Relaxed surfaces of ZrBaRa2O5 (P4/nmm)

Miller indices refer to the conventional cell with roughly a = 4.2 Å, c = 19.4 Å. A slab's termination, or an adsorbate's site, needn't be the most stable one. Unless it was free, the lattice is the bulk crystal's, which may come from another functional.

A (001) slab (2 Ba, 10 O, 4 Ra and 2 Zr atoms), relaxed in r2SCAN with the first 8 atoms held:
18
Lattice="4.192 0 0 0 4.192 0 0 0 32.4939" pbc="T T F"
O 1.048 1.048 13.532
Ra 3.144 3.144 13.58
Zr 1.048 1.048 15.669
O 3.144 1.048 15.668
O 1.048 3.144 15.668
Ba 3.144 3.144 17.647
O 1.048 1.048 17.781
O 3.144 3.144 20.285
Ra 3.144 3.144 7.966
O 1.048 1.048 8.123
O 3.144 3.144 10.615
Ra 1.048 1.048 10.719
Ba 1.048 1.048 20.414
O 3.144 1.048 22.419
O 1.048 3.144 22.419
Zr 3.144 3.144 22.418
Ra 1.048 1.048 24.481
O 3.144 3.144 24.504

A (110) slab (8 Ba, 40 O, 16 Ra and 8 Zr atoms), relaxed in r2SCAN with the first 32 atoms held:
72
Lattice="5.9284 0 0 0 19.3637 0 0 0 27.7768" pbc="T T F"
O 0 1.252 12.406
Ba 2.964 1.386 12.406
Zr 0 3.364 12.406
O 0 5.501 12.406
Ra 2.964 5.453 12.406
Ra 0 8.291 12.406
O 2.964 8.301 12.406
O 0 11.062 12.406
Ra 2.964 11.073 12.406
Ra 0 13.91 12.406
O 2.964 13.863 12.406
Zr 2.964 16 12.406
Ba 0 17.977 12.406
O 2.964 18.112 12.406
O 1.482 3.365 13.888
O 4.446 3.365 13.888
O 1.482 15.999 13.888
O 4.446 15.999 13.888
O 2.964 1.252 15.37
Ba 0 1.386 15.37
Zr 2.964 3.364 15.37
Ra 0 5.453 15.37
O 2.964 5.501 15.37
O 0 8.301 15.37
Ra 2.964 8.291 15.37
Ra 0 11.073 15.37
O 2.964 11.062 15.37
O 0 13.863 15.37
Ra 2.964 13.91 15.37
Zr 0 16 15.37
Ba 2.964 17.977 15.37
O 0 18.112 15.37
O 4.799 3.36 8.333
O 4.094 16.004 8.333
Zr 3.193 3.378 9.442
O 2.833 5.436 9.447
Ra 0.066 5.506 9.427
O 0.132 13.927 9.447
Ra 2.898 13.858 9.427
Zr 5.699 15.986 9.442
Ba 0.076 1.345 9.469
O 2.772 1.345 9.469
O 0.192 18.018 9.469
Ba 2.888 18.019 9.469
Ra 3.029 8.305 9.591
Ra 5.863 11.059 9.591
O 5.715 8.356 9.761
O 3.178 11.007 9.761
O 1.302 3.39 10.774
O 1.662 15.973 10.774
O 4.287 3.358 11.087
O 4.605 16.006 11.087
O 1.323 3.358 16.69
O 1.641 16.006 16.69
O 4.266 3.39 17.003
O 4.626 15.973 17.003
O 2.751 8.356 18.016
O 0.213 11.007 18.016
Ra 0.065 8.305 18.186
Ra 2.899 11.059 18.186
Ba 3.04 1.345 18.308
O 5.736 1.345 18.308
Zr 0.229 3.378 18.335
O 5.797 5.436 18.33
Ra 3.03 5.506 18.35
O 3.096 13.927 18.33
Ra 5.862 13.858 18.35
Zr 2.735 15.986 18.335
O 3.157 18.018 18.308
Ba 5.852 18.019 18.308
O 1.834 3.36 19.443
O 1.13 16.004 19.443

A (211) slab (12 Ba, 60 O, 24 Ra and 12 Zr atoms), relaxed in r2SCAN with the first 40 atoms held:
108
Lattice="9.3736 0 0 -3.7494 19.4542 0 0 0 26.9979" pbc="T T F"
O 1.406 16.873 11.491
Ra 3.281 6.286 11.574
Ra 6.093 14.794 11.692
O 7.968 4.207 11.775
Ba 3.281 2.238 11.966
O 6.093 11.959 11.966
Ra 6.093 9.2 12.234
O -0.469 19.066 12.22
Zr -0.469 16.964 12.424
O 4.218 16.963 12.424
O 6.093 6.424 12.502
O -0.469 14.837 12.63
O 1.406 4.298 12.708
Zr 6.093 4.297 12.708
O 6.093 2.195 12.912
Ra -0.469 12.06 12.898
O -0.469 9.301 13.166
Ba 2.343 19.023 13.166
Ra -0.469 6.467 13.44
O -2.343 17.053 13.357
O 4.218 4.388 13.641
Ra 2.343 14.975 13.558
Ba 8.905 2.419 13.832
O 2.343 12.14 13.832
Ra 2.343 9.381 14.1
O 5.155 19.247 14.086
O 0.469 17.144 14.29
Zr 5.155 17.144 14.29
O 2.343 6.604 14.368
O 5.155 15.018 14.496
Zr 2.343 4.478 14.574
O 7.03 4.478 14.574
O 2.343 2.375 14.778
Ra 5.155 12.241 14.764
O 5.155 9.482 15.032
Ba -1.406 19.203 15.032
O 3.281 17.234 15.223
Ra 5.155 6.647 15.306
Ra -1.406 15.155 15.424
O 0.469 4.569 15.507
Ra 4.243 14.436 8.08
O 6.026 3.812 8.182
O -2.336 14.904 8.217
O -1.822 18.599 8.236
Ba 1.444 1.905 8.523
Ra 4.448 8.81 8.663
O 4.567 11.957 8.738
O 2.198 16.459 8.774
Zr -2.402 16.801 8.798
O 4.432 6.166 9.017
O -0.418 3.739 9.056
Zr 4.332 4.077 9.052
O 3.919 1.932 9.195
Ra 7.061 11.734 9.292
Ra 7.191 5.94 9.39
Ba 0.579 18.829 9.423
O 6.885 9.116 9.641
O 5.183 16.8 9.576
O 2.342 4.117 9.865
Ra 0.55 14.638 9.867
Ba 7.071 2.19 9.984
Zr 3.217 16.891 10.441
Ra 0.373 9.016 10.507
O 0.345 11.883 10.469
O -1.329 16.692 10.453
O 3.19 18.945 10.479
O 3.397 14.652 10.642
Zr 0.491 4.237 10.745
O 0.357 6.333 10.78
O 5.133 4.054 10.875
O 3.237 9.079 10.931
O 0.605 1.954 11.028
Ra 3.246 11.879 11.016
Ba -3.395 18.927 11.474
Ba 5.269 2.515 15.524
O 5.019 0.033 15.969
Ra -1.371 9.562 15.982
O -1.362 12.362 16.067
O -3.258 17.388 16.123
O 1.518 15.109 16.218
Zr 1.383 17.205 16.253
O 7.851 6.789 16.356
O 8.058 2.497 16.519
O 3.203 4.749 16.545
O 1.53 9.558 16.529
Ra 1.502 12.425 16.491
Zr 8.032 4.551 16.557
Ba 4.177 19.252 17.014
Ra 1.325 6.804 17.13
O -0.467 17.324 17.133
O 6.065 4.641 17.422
O 4.364 12.325 17.357
Ba 1.296 2.612 17.575
Ra 4.058 15.501 17.608
Ra 4.187 9.708 17.706
O 1.705 0.056 17.803
Zr -2.457 17.365 17.946
O 2.293 17.703 17.942
O -2.557 15.276 17.981
Zr 4.276 4.64 18.2
O -0.324 4.983 18.224
O 6.681 9.485 18.26
Ra 6.8 12.631 18.335
Ba 4.181 0.082 18.475
O 3.696 2.843 18.762
O 4.211 6.538 18.781
O 5.222 17.63 18.816
Ra 7.005 7.005 18.918

A (100) slab (6 Ba, 30 O, 12 Ra and 6 Zr atoms), relaxed in r2SCAN with the first 18 atoms held:
54
Lattice="4.192 0 0 0 19.3637 0 0 0 26.4" pbc="T T F"
Ba 1.048 1.386 12.152
O 3.144 3.365 12.152
Ra 1.048 5.453 12.152
O 1.048 8.301 12.152
Ra 1.048 11.073 12.152
O 1.048 13.863 12.152
Zr 1.048 16 12.152
O 3.144 15.999 12.152
O 1.048 18.112 12.152
O 3.144 1.252 14.248
O 1.048 3.365 14.248
Zr 3.144 3.364 14.248
O 3.144 5.501 14.248
Ra 3.144 8.291 14.248
O 3.144 11.062 14.248
Ra 3.144 13.91 14.248
O 1.048 15.999 14.248
Ba 3.144 17.977 14.248
O 3.144 3.381 7.904
O 3.144 16.031 7.875
Ra 1.048 5.507 8.042
Zr 1.048 15.998 8.035
Ba 1.048 1.31 8.088
Ra 1.048 11.02 8.093
O 1.048 13.917 8.147
O 1.048 18.126 8.239
O 1.048 8.275 8.428
O 3.144 11.091 9.761
O 3.144 1.261 9.918
O 3.144 5.507 9.907
Ra 3.144 13.933 9.94
O 1.048 3.384 10.036
Zr 3.144 3.368 9.95
O 1.048 15.986 10.037
Ba 3.144 17.958 9.987
Ra 3.144 8.267 10.059
Ra 1.048 11.097 16.341
Ba 1.048 1.406 16.413
O 3.144 3.378 16.363
Zr 1.048 15.996 16.45
O 3.144 15.98 16.364
Ra 1.048 5.431 16.46
O 1.048 13.857 16.493
O 1.048 18.103 16.482
O 1.048 8.273 16.639
O 3.144 11.089 17.972
O 3.144 1.237 18.161
O 3.144 5.447 18.253
Ra 3.144 8.344 18.307
Ba 3.144 18.053 18.312
Zr 3.144 3.365 18.365
Ra 3.144 13.856 18.358
O 1.048 3.332 18.525
O 1.048 15.983 18.496

A (101) slab (6 Ba, 30 O, 12 Ra and 6 Zr atoms), relaxed in r2SCAN with the first 20 atoms held:
54
Lattice="4.192 0 0 0 19.8122 0 0 0 27.9522" pbc="T T F"
Ra 1.048 12.487 11.798
Ra 3.144 3.778 12.057
O 3.144 14.528 12.24
O 3.144 6.561 12.66
Ba 1.048 16.461 12.658
Ra 3.144 9.27 13.246
O 1.048 19.04 13.217
Zr 1.048 1.292 13.664
O 3.144 1.293 13.664
O 3.144 11.997 13.836
O 1.048 3.38 14.116
O 1.048 14.084 14.288
Zr 3.144 14.085 14.289
Ra 1.048 6.107 14.706
O 3.144 16.149 14.735
O 1.048 8.816 15.292
Ba 3.144 18.728 15.294
O 1.048 0.85 15.712
Ra 1.048 11.6 15.895
Ra 3.144 2.891 16.154
Ra 3.144 4.123 7.588
O 1.048 2.793 7.783
O 3.144 15.673 8.263
Ba 1.048 17.074 8.601
Ra 3.144 10.436 9.186
Zr 1.048 1.749 9.496
O 3.144 5.801 9.492
O 1.048 19.632 9.455
O 3.144 2.224 9.658
O 3.144 12.651 9.985
Zr 3.144 14.861 10.07
O 1.048 14.881 10.266
Ra 1.048 6.879 10.559
O 1.048 9.706 10.672
O 3.144 16.94 10.763
Ba 3.144 19.407 11.281
O 1.048 2 11.589
O 3.144 13.377 16.364
Ba 1.048 15.783 16.671
O 1.048 18.25 17.189
O 3.144 5.671 17.28
Ra 3.144 8.498 17.393
O 3.144 0.496 17.686
Zr 1.048 0.517 17.882
O 1.048 2.727 17.967
O 1.048 13.153 18.294
O 1.048 9.577 18.46
Zr 3.144 13.629 18.456
O 3.144 15.557 18.497
Ra 1.048 4.942 18.766
Ba 3.144 18.116 19.352
O 1.048 19.517 19.689
O 3.144 12.585 20.169
Ra 1.048 11.254 20.364

A (212) slab (12 Ba, 60 O, 24 Ra and 12 Zr atoms), relaxed in r2SCAN with the first 42 atoms held:
108
Lattice="9.3736 0 0 1.8747 19.7233 0 0 0 26.6041" pbc="T T F"
O 2.343 4.64 11.282
Ra 9.842 9.654 11.266
Ba 6.093 19.52 11.265
O 10.78 17.578 11.641
Ba 7.03 2.698 11.658
Ra 3.281 12.564 11.657
O 9.842 6.915 11.796
Ra 6.093 15.528 12.038
O 7.03 0.107 12.16
Zr 0.469 4.817 12.202
O 5.155 4.818 12.202
O 3.281 9.843 12.184
O 0.469 2.744 12.604
O 6.093 12.732 12.579
O 4.218 17.756 12.561
Zr 8.905 17.757 12.561
Ra 3.281 7.047 12.726
O 8.905 15.659 12.967
Ba 0.469 0.153 13.105
O 7.968 4.996 13.123
Ra 6.093 10.01 13.106
Ba 3.281 3.054 13.499
Ra 8.905 12.92 13.498
O 7.03 17.934 13.482
O 6.093 7.271 13.637
Ra 2.343 15.884 13.879
O 3.281 0.464 14
O 1.406 5.175 14.043
Zr 6.093 5.174 14.043
O 8.905 10.199 14.025
O 6.093 3.1 14.444
O 2.343 13.088 14.42
Zr 5.155 18.113 14.402
O 9.842 18.113 14.402
Ra 8.905 7.403 14.566
O 5.155 16.016 14.808
Ba 6.093 0.51 14.946
Ra 2.343 10.367 14.947
O 4.218 5.353 14.963
Ba 8.905 3.41 15.339
Ra 5.155 13.277 15.338
O 3.281 18.291 15.322
O 8.879 5.299 7.492
Ra 1.619 11.547 8.089
O 8.804 16.87 8.07
Ba 5.097 1.932 8.203
O 7.907 2.064 8.496
Ra 4.181 14.972 8.539
O 3.163 3.935 8.635
Zr 7.951 4.055 8.591
O 7.172 19.236 8.779
Ra 1.504 6.374 8.866
O 1.766 9.238 8.959
O 2.344 16.937 8.96
Zr 7.116 17.155 8.957
O 3.914 12.129 9.103
Ba 9.958 19.023 9.072
O 6.116 4.411 9.287
O 6.719 15.012 9.251
Ra 4.307 9.287 9.609
O 5.134 17.274 9.743
Ba 1.494 2.348 9.928
Ra 6.981 12.309 9.931
Ra 9.873 15.317 10.027
O 4.18 6.619 10.075
Zr 4.184 4.553 10.236
O 9.723 12.302 10.184
O 8.939 4.389 10.288
O 3.209 19.588 10.488
Zr 3.283 17.52 10.616
O 4.382 2.379 10.674
O 6.905 9.6 10.737
O 7.935 17.297 10.764
Ra 6.977 6.752 10.972
O 3.369 15.235 11.056
O 2.256 7.696 15.548
Ra 8.02 16.179 15.632
O 7.063 5.634 15.841
O 8.741 0.828 15.931
O 8.092 13.331 15.867
Zr 2.341 5.41 15.988
O 2.415 3.343 16.116
O 6.059 18.542 16.316
O 5.275 10.629 16.42
Zr 10.814 18.378 16.368
O 10.818 16.312 16.529
Ra 5.125 7.614 16.577
Ba 2.255 0.86 16.676
Ra 8.017 10.621 16.673
O 9.864 5.657 16.861
Ra 1.317 13.643 16.995
O 8.882 18.52 17.318
O 8.279 7.919 17.354
Ba 5.039 3.908 17.532
O 1.71 10.802 17.501
Zr 7.882 5.776 17.647
O 3.28 5.994 17.644
O 3.858 13.692 17.645
Ra 4.12 16.557 17.738
O 7.826 3.695 17.825
Zr 7.046 18.876 18.013
O 2.461 18.996 17.969
O 5.216 1.143 18.108
Ra 1.444 7.959 18.065
Ba 8.026 1.275 18.401
O 6.194 6.061 18.534
Ra 4.005 11.384 18.516
O 6.119 17.632 19.112

A (210) slab (12 Ba, 60 O, 24 Ra and 12 Zr atoms), relaxed in r2SCAN with the first 36 atoms held:
108
Lattice="9.3736 0 0 0 19.3637 0 0 0 26.2309" pbc="T T F"
O 8.905 1.252 11.709
O 4.218 3.365 11.709
Zr 8.905 3.364 11.709
O 8.905 5.501 11.709
Ra 8.905 8.291 11.709
O 8.905 11.062 11.709
Ra 8.905 13.91 11.709
O 4.218 15.999 11.709
Ba 8.905 17.977 11.709
Ba 2.343 1.386 12.647
O 7.03 3.365 12.647
Ra 2.343 5.453 12.647
O 2.343 8.301 12.647
Ra 2.343 11.073 12.647
O 2.343 13.863 12.647
Zr 2.343 16 12.647
O 7.03 15.999 12.647
O 2.343 18.112 12.647
O 5.155 1.252 13.584
O 0.469 3.365 13.584
Zr 5.155 3.364 13.584
O 5.155 5.501 13.584
Ra 5.155 8.291 13.584
O 5.155 11.062 13.584
Ra 5.155 13.91 13.584
O 0.469 15.999 13.584
Ba 5.155 17.977 13.584
Ba 7.968 1.386 14.522
O 3.281 3.365 14.522
Ra 7.968 5.453 14.522
O 7.968 8.301 14.522
Ra 7.968 11.073 14.522
O 7.968 13.863 14.522
O 3.281 15.999 14.522
Zr 7.968 16 14.522
O 7.968 18.112 14.522
O 7.603 4.977 7.433
O 7.454 1.349 7.775
Zr 6.95 3.263 8.071
Ra 7.31 8.482 8.057
Ra 7.071 13.754 8.138
O 2.342 16.025 8.135
O 1.982 3.335 8.16
Ba 7.07 18.144 8.196
O 7.336 11.081 8.473
Ra 0.505 5.401 8.835
O 0.231 13.922 8.795
O 0.164 18.031 8.847
Zr 0.599 15.998 8.932
O 5.278 16.028 8.861
Ba 0.561 1.341 8.951
O 5.197 3.386 8.961
O 0.305 8.388 9.148
Ra 0.545 11.149 9.101
Zr 3.205 3.354 9.685
Ra 3.348 14.038 9.697
O 7.929 15.954 9.718
Ba 3.359 17.916 9.721
O 7.993 3.372 9.771
Ra 3.167 8.246 9.928
O 3.233 1.227 10.008
O 3.216 5.515 10.001
O 3.165 11.034 10.22
O 6.044 8.237 10.303
O 6.09 13.822 10.623
O 6.139 18.152 10.648
Zr 6.099 15.993 10.69
Ra 5.964 5.437 10.769
Ra 5.987 11.031 10.791
O 1.362 15.985 10.776
Ba 5.942 1.419 10.88
O 1.398 3.361 10.858
Ra 1.512 8.333 15.44
O 6.101 16.003 15.373
Ba 1.557 17.945 15.351
Zr 1.4 3.371 15.541
O 6.137 3.379 15.455
Ra 1.535 13.927 15.462
O 1.36 1.212 15.583
O 1.409 5.542 15.608
O 1.455 11.127 15.928
O 4.334 8.33 16.011
O 4.283 13.849 16.23
O 4.266 18.136 16.223
Ra 4.332 11.118 16.303
Ba 4.14 1.448 16.51
O 8.944 3.41 16.513
Ra 4.151 5.325 16.534
Zr 4.294 16.01 16.546
O 8.879 15.992 16.46
Ra 6.954 8.215 17.13
O 7.193 10.976 17.083
Zr 6.9 3.366 17.299
O 2.301 15.978 17.27
Ba 6.938 18.023 17.28
O 7.335 1.333 17.384
O 2.221 3.336 17.37
O 7.267 5.441 17.436
Ra 6.994 13.962 17.396
O 0.163 8.283 17.758
Ba 0.429 1.22 18.035
O 5.157 3.339 18.096
Ra 0.428 5.61 18.093
O 5.517 16.028 18.071
Ra 0.189 10.882 18.174
Zr 0.549 16.101 18.16
O 0.044 18.015 18.455
O 9.269 14.386 18.798

A (311) slab (16 Ba, 80 O, 32 Ra and 16 Zr atoms), relaxed in r2SCAN with the first 54 atoms held:
144
Lattice="13.2563 0 0 -3.9769 19.409 0 0 0 26.3654" pbc="T T F"
Zr -3.314 16.415 11.266
Ra 3.314 14.331 11.409
O 9.942 14.283 11.412
O 5.303 3.764 11.468
O 11.931 3.764 11.468
O 3.314 11.489 11.603
Ra 9.942 11.5 11.603
Ra 3.314 8.724 11.793
O 9.942 8.735 11.792
O 1.326 16.459 11.928
O 7.954 16.459 11.928
O 3.314 5.941 11.983
Ra 9.942 5.893 11.987
Zr 3.314 3.809 12.129
O 3.314 1.702 12.274
Ba 9.942 1.836 12.264
O 5.965 18.613 12.445
Ba -0.663 18.478 12.454
Zr 5.965 16.505 12.589
Ra -0.663 14.421 12.731
O 5.965 14.374 12.735
O 1.326 3.855 12.79
O 7.954 3.855 12.79
O -0.663 11.58 12.926
Ra 5.965 11.591 12.925
Ra -0.663 8.814 13.115
O 5.965 8.825 13.115
O -0.663 6.031 13.306
Ra 5.965 5.984 13.309
O -2.651 16.55 13.25
O 3.977 16.55 13.25
Zr -0.663 3.9 13.452
O 12.593 1.792 13.596
Ba 5.965 1.926 13.587
Ba 8.617 18.569 13.776
O 1.988 18.703 13.767
Zr 1.988 16.596 13.911
O 3.977 3.946 14.113
O 10.605 3.946 14.113
O 1.988 14.464 14.057
Ra 8.617 14.512 14.054
Ra 1.988 11.681 14.248
O 8.617 11.67 14.249
O 1.988 8.916 14.437
Ra 8.617 8.905 14.438
Ra 1.988 6.074 14.632
O 8.617 6.122 14.628
O 0 16.64 14.573
O 6.628 16.64 14.573
Zr 8.617 3.99 14.774
O 8.617 1.883 14.919
Ba 1.988 2.017 14.909
Ba 4.64 18.66 15.099
O -1.988 18.794 15.09
O 3.043 4.616 7.42
O -0.414 16.172 8.129
O 6.508 16.191 8.09
Ra 8.472 5.417 8.216
Zr 1.924 3.346 8.27
O 2.367 1.427 8.381
Ba 8.619 1.323 8.543
Ba -1.877 18.133 8.608
Zr 4.676 16.158 8.731
O 6.718 3.568 8.784
O 0.011 3.79 8.782
O 4.689 18.327 8.836
Ra -1.929 14.213 8.861
O 4.719 14.086 9.06
O 10.915 5.636 9.16
Ra 4.709 11.364 9.182
Ra 4.607 5.743 9.273
O 9.456 16.345 9.288
O 11.109 1.642 9.369
Ra 11.37 8.662 9.368
O 2.65 16.234 9.366
O -1.771 11.202 9.522
Zr 11.369 3.645 9.559
Ba 7.324 18.12 9.588
Ba 4.669 1.543 9.681
O 4.845 8.519 9.683
Zr 0.666 16.281 9.798
Ra 7.337 14.326 9.898
O 0.516 18.454 9.946
O 9.282 3.616 9.996
O 2.637 3.747 10.098
O 0.429 14.17 10.227
Ra 0.609 11.509 10.447
O 7.408 5.844 10.464
O 6.896 11.415 10.482
O 0.258 8.536 10.711
Ra 7.175 8.693 10.716
O 5.312 16.321 10.662
Zr 7.255 3.658 10.781
Ra 0.699 5.863 10.765
O -1.317 16.402 10.756
O 7.344 1.584 10.865
Ba 0.706 1.654 11.072
Ba 3.236 18.285 11.095
O -3.335 18.597 11.223
O 6.615 4.024 15.268
Ra 4.587 14.583 15.267
Zr -1.974 16.704 15.286
O -0.022 4.038 15.38
Ra -1.835 11.747 15.547
O -2.092 14.548 15.519
O 4.506 11.999 15.746
O 4.85 6.189 15.842
Ra 4.635 8.906 15.961
O 2.656 16.7 15.962
O 9.263 16.77 16.02
O 4.839 1.914 16.05
Zr 4.618 4.079 16.224
Ra 11.203 6.008 16.189
O 11.043 9.04 16.156
Ba 0.622 18.832 16.345
Ba 11.229 2.239 16.455
Zr 7.225 16.765 16.472
Ra 7.268 11.925 16.62
O 0.785 12.073 16.621
O 2.643 4.07 16.666
Ra 0.597 14.793 16.731
O 7.456 18.779 16.658
O 9.09 4.122 16.768
O 7.59 9.278 16.905
O 7.537 14.772 16.887
O 0.593 6.216 16.994
Ra 0.778 8.867 17.009
O 0.6 1.987 17.174
Ra 7.21 6.089 17.189
O 5.282 16.75 17.215
O -1.355 16.864 17.228
Zr 0.634 4.165 17.305
Ba 7.163 2.206 17.409
Ba -3.289 18.998 17.514
O 9.717 12.025 17.663
O 3.014 9.671 17.759
Zr 3.383 16.951 17.813
O 5.715 4.141 17.901
Ra 9.978 14.642 17.87
O 2.818 18.835 17.874
O 12.058 4.132 17.972
Ra 3.008 12.051 18.013
Ra 9.715 9.562 18.236
O 2.532 15.369 18.518
